Relaxed structures: P4/mmm NbRu(101) on F-43m ZrCoBi(110)

2 cells of NbRu(101) on 1 of ZrCoBi(110), with [10-1] along [1-10]; the film is strained by +1.5% and −4.3% in the plane and +2.1% along its normal. The learned potential PET-MAD placed the film on the substrate, for up to three pairs of terminations. DFT then relaxed up to 6 Å on each side of the interface, with the rest of the substrate held and the rest of the film rigid, and the same atoms of each slab alone.

The interface (11 Bi, 11 Co, 12 Nb, 12 Ru and 11 Zr atoms), relaxed in r2SCAN+rVV10:
57
Lattice="4.361 0 0 0 6.1675 0 0 0 50.4" pbc="T T F"
Bi 4.358 3.041 7.27
Zr 4.358 6.137 7.643
Co 2.177 4.608 7.707
Co 4.358 1.503 9.644
Zr 2.18 3.105 9.599
Bi 2.178 0.031 9.744
Bi 4.36 3.071 11.826
Co 2.179 4.622 11.873
Zr 0 6.151 11.876
Bi 2.18 0 14.021
Co 0 1.542 14.021
Zr 2.18 3.084 14.021
Zr 0 0 16.201
Bi 0 3.084 16.201
Co 2.18 4.626 16.201
Bi 2.18 0 18.382
Co 0 1.542 18.382
Zr 2.18 3.084 18.382
Zr 0 0 20.562
Bi 0 3.084 20.562
Co 2.18 4.626 20.562
Bi 2.18 0 22.743
Co 0 1.542 22.743
Zr 2.18 3.084 22.743
Zr 0 0.013 24.924
Bi 0 3.1 24.903
Co 2.181 4.63 24.948
Bi 2.182 0.007 27.123
Co 0.001 1.566 27.059
Zr 2.181 3.085 27.076
Bi 4.359 3.099 29.235
Zr 0.002 0.049 29.296
Co 2.184 4.723 29.496
Nb 2.166 3.124 31.524
Nb 2.173 0.071 31.62
Ru 4.337 1.591 31.614
Ru 4.338 4.71 31.669
Ru 2.198 1.609 33.739
Ru 2.194 4.673 33.692
Nb 0.053 0.051 34.027
Nb 0.057 3.143 34.02
Nb 2.715 0.067 36.066
Nb 2.721 3.144 36.058
Ru 0.575 1.605 36.392
Ru 0.581 4.686 36.377
Nb 0.616 0.062 38.512
Ru 2.797 1.604 38.512
Nb 0.616 3.146 38.512
Ru 2.797 4.687 38.512
Nb 2.848 0.062 40.782
Nb 2.848 3.146 40.782
Ru 0.672 1.606 40.882
Ru 0.672 4.689 40.882
Ru 2.856 1.604 42.914
Ru 2.856 4.688 42.914
Nb 0.67 0.061 43.15
Nb 0.67 3.145 43.15

The slab of F-43m ZrCoBi(110) alone (11 Bi, 11 Co and 11 Zr atoms), relaxed in r2SCAN+rVV10:
33
Lattice="4.361 0 0 0 6.1675 0 0 0 35.84" pbc="T T F"
Bi 4.358 3.041 6.806
Co 2.177 4.608 7.244
Zr 4.358 6.137 7.179
Zr 2.18 3.105 9.135
Co 4.358 1.503 9.18
Bi 2.178 0.031 9.28
Bi 4.36 3.071 11.362
Co 2.179 4.622 11.409
Zr 0 6.151 11.412
Bi 2.18 0 13.557
Co 0 1.542 13.557
Zr 2.18 3.084 13.557
Zr 0 0 15.737
Bi 0 3.084 15.737
Co 2.18 4.626 15.737
Bi 2.18 0 17.918
Co 0 1.542 17.918
Zr 2.18 3.084 17.918
Zr 0 0 20.098
Bi 0 3.084 20.098
Co 2.18 4.626 20.098
Bi 2.18 0 22.279
Co 0 1.542 22.279
Zr 2.18 3.084 22.279
Co 2.18 4.627 24.441
Zr 0 6.145 24.436
Bi 0 3.066 24.487
Bi 2.18 0.048 26.566
Co 0 1.486 26.675
Zr 2.181 3.128 26.71
Co 2.181 4.598 28.61
Zr 0 6.062 28.66
Bi 0.001 2.949 29.064

The strained slab of P4/mmm NbRu(101) alone (12 Nb and 12 Ru atoms), relaxed in r2SCAN+rVV10:
24
Lattice="4.361 0 0 0 6.1675 0 0 0 25.6" pbc="T T F"
Nb 2.254 0.067 6.961
Nb 2.254 3.151 6.961
Ru 0.058 1.609 7.218
Ru 0.058 4.693 7.218
Ru 2.226 1.61 9.19
Ru 2.226 4.693 9.19
Nb 0.076 0.068 9.393
Nb 0.076 3.151 9.393
Nb 2.696 0.067 11.549
Nb 2.696 3.151 11.549
Ru 0.557 1.609 11.816
Ru 0.557 4.692 11.816
Nb 0.62 0.067 13.961
Ru 2.8 1.608 13.961
Nb 0.62 3.15 13.961
Ru 2.8 4.692 13.961
Nb 2.851 0.067 16.231
Nb 2.851 3.151 16.231
Ru 0.675 1.611 16.331
Ru 0.675 4.694 16.331
Ru 2.859 1.609 18.363
Ru 2.859 4.692 18.363
Nb 0.674 0.066 18.599
Nb 0.674 3.15 18.599
